Relaxed point defects in HfSO (P213)

Each is one defect in a periodic cell, named by the atoms that it adds and removes. Nearby atoms may have rearranged, and its site needn't be the most stable one. Unless it was free, the lattice is the bulk crystal's, which may come from another functional.

One S vacancy (Hf16O16S15), loosely relaxed in r2SCAN+rVV10:
47
Lattice="5.6631 -5.6631 -5.6631 5.6631 5.6631 -5.6631 5.6631 -5.6631 5.6631" pbc="T T T"
O 9.371 -1.968 -7.632
S 10.372 0.95 -7.554
S 12.275 -1.887 -6.618
O 7.611 0.867 -6.553
O 7.641 -4.778 -6.505
Hf 8.899 -3.225 -6.063
Hf 8.885 2.424 -6.07
Hf 11.712 -5.269 -5.277
Hf 6.059 0.385 -5.275
Hf 6.105 -5.223 -5.231
O 4.831 -3.69 -4.778
O 10.41 -3.732 -4.762
S 9.432 -0.979 -4.711
S 13.203 -3.788 -3.799
S 7.541 1.874 -3.796
O 6.547 -6.494 -3.687
O 12.196 -6.547 -3.725
O 6.552 -0.91 -3.728
O 12.191 -0.874 -3.713
Hf 5.255 -2.429 -3.222
Hf 10.922 -2.436 -3.228
Hf 5.272 3.24 -3.243
Hf 8.104 -6.068 -2.438
Hf 13.756 -6.077 -2.448
Hf 8.096 -0.405 -2.442
O 9.363 -7.631 -1.954
O 3.692 -1.956 -1.96
O 9.359 -1.969 -1.964
S 10.36 -4.712 -1.895
S 4.712 0.948 -1.889
S 12.276 -7.551 -0.959
S 6.614 -1.896 -0.977
O 7.602 -4.768 -0.922
S 12.272 -1.87 -0.949
O 7.62 0.865 -0.88
Hf 8.906 -8.907 -0.391
Hf 8.893 -3.235 -0.404
Hf 6.061 -5.268 0.378
S 9.435 -6.62 0.949
O 4.785 -3.719 0.866
O 10.454 -3.713 0.868
S 3.776 -0.958 0.952
S 9.453 -0.954 0.951
S 7.541 -3.791 1.868
Hf 5.254 -2.442 2.431
Hf 8.081 -6.058 3.236
S 4.717 -4.714 3.785

One S vacancy (Hf16O16S15, charge +1, atomic moments summing to 0.5 μB), loosely relaxed in r2SCAN+rVV10:
47
Lattice="5.6631 -5.6631 -5.6631 5.6631 5.6631 -5.6631 5.6631 -5.6631 5.6631" pbc="T T T"
O 9.396 -1.939 -7.685
S 6.64 -1.894 -6.636
S 12.273 -1.907 -6.62
O 7.6 0.879 -6.557
O 7.652 -4.76 -6.455
Hf 8.938 -3.185 -6.147
Hf 14.576 -3.276 -6.035
Hf 8.872 2.426 -6.049
Hf 6.055 -5.268 -5.283
Hf 11.697 -5.269 -5.281
Hf 6.056 0.373 -5.283
O 4.876 -3.674 -4.768
O 10.372 -3.738 -4.775
S 9.428 -6.63 -4.686
S 9.424 -0.974 -4.739
S 13.192 -3.78 -3.805
S 7.535 1.868 -3.793
O 12.202 -6.544 -3.736
O 6.559 -6.438 -3.681
O 6.544 -0.945 -3.742
O 12.174 -0.868 -3.721
Hf 10.905 -2.433 -3.254
Hf 5.294 3.251 -3.28
Hf 5.176 -2.383 -3.19
Hf 13.751 -6.051 -2.463
Hf 8.137 -6.144 -2.398
Hf 8.073 -0.417 -2.445
O 9.311 -2.011 -2.013
O 9.386 -7.678 -1.932
S 4.696 -4.682 -1.904
S 10.36 -4.735 -1.902
O 3.64 -1.927 -1.939
S 4.712 0.949 -1.918
S 10.378 0.916 -1.877
O 7.591 -4.772 -0.962
S 6.583 -1.895 -0.979
S 12.236 -1.865 -0.954
O 7.615 0.853 -0.88
Hf 8.891 -3.252 -0.419
Hf 6.055 -5.267 0.36
S 9.408 -6.613 0.946
O 4.78 -3.726 0.872
O 10.457 -3.714 0.85
S 9.453 -0.949 0.914
S 7.544 -3.79 1.856
Hf 5.276 -2.453 2.425
Hf 8.045 -6.033 3.239
